Relaxed crystal structures

Pd2Al3 (P-3m1), relaxed in vdW-DF-cx:
{"group": "P-3m1", "cell": {"a": 4.215, "c": 5.164}, "sites": [["Pd", "2d", "1/3", "2/3", 0.1568], ["Al", "1a", 0, 0, 0], ["Al", "2d", "1/3", "2/3", 0.6453]]}

PrAl2Si2 (P-3m1), relaxed in vdW-DF-cx:
{"group": "P-3m1", "cell": {"a": 4.219, "c": 6.826}, "sites": [["Pr", "1a", 0, 0, 0], ["Al", "2d", "1/3", "2/3", 0.3599], ["Si", "2d", "1/3", "2/3", 0.7312]]}

Pt2In3 (P-3m1), relaxed in vdW-DF-cx:
{"group": "P-3m1", "cell": {"a": 4.551, "c": 5.562}, "sites": [["Pt", "2d", "1/3", "2/3", 0.1618], ["In", "1a", 0, 0, 0], ["In", "2d", "1/3", "2/3", 0.6503]]}

CaZn2Sb2 (P-3m1), relaxed in vdW-DF-cx:
{"group": "P-3m1", "cell": {"a": 4.424, "c": 7.356}, "sites": [["Ca", "1a", 0, 0, 0], ["Zn", "2d", "1/3", "2/3", 0.368], ["Sb", "2d", "1/3", "2/3", 0.7448]]}

SrZn2Sb2 (P-3m1), relaxed in vdW-DF-cx:
{"group": "P-3m1", "cell": {"a": 4.488, "c": 7.625}, "sites": [["Sr", "1a", 0, 0, 0], ["Zn", "2d", "1/3", "2/3", 0.3659], ["Sb", "2d", "1/3", "2/3", 0.7312]]}

CaAl2Ge2 (P-3m1), relaxed in vdW-DF-cx:
{"group": "P-3m1", "cell": {"a": 4.165, "c": 7.071}, "sites": [["Ca", "1a", 0, 0, 0], ["Al", "2d", "1/3", "2/3", 0.3708], ["Ge", "2d", "1/3", "2/3", 0.7435]]}

TbAl2Si2 (P-3m1), relaxed in vdW-DF-cx:
{"group": "P-3m1", "cell": {"a": 4.184, "c": 6.541}, "sites": [["Tb", "1a", 0, 0, 0], ["Al", "2d", "1/3", "2/3", 0.3551], ["Si", "2d", "1/3", "2/3", 0.7418]]}

NdAl2Ge2 (P-3m1), relaxed in vdW-DF-cx:
{"group": "P-3m1", "cell": {"a": 4.27, "c": 6.785}, "sites": [["Nd", "1a", 0, 0, 0], ["Al", "2d", "1/3", "2/3", 0.3574], ["Ge", "2d", "1/3", "2/3", 0.735]]}

TbAl2Ge2 (P-3m1), relaxed in vdW-DF-cx:
{"group": "P-3m1", "cell": {"a": 4.242, "c": 6.576}, "sites": [["Tb", "1a", 0, 0, 0], ["Al", "2d", "1/3", "2/3", 0.3541], ["Ge", "2d", "1/3", "2/3", 0.7433]]}

Au3In2 (P-3m1), relaxed in vdW-DF-cx:
{"group": "P-3m1", "cell": {"a": 4.594, "c": 5.704}, "sites": [["Au", "1a", 0, 0, 0], ["Au", "2d", "1/3", "2/3", 0.1889], ["In", "2d", "1/3", "2/3", 0.6756]]}
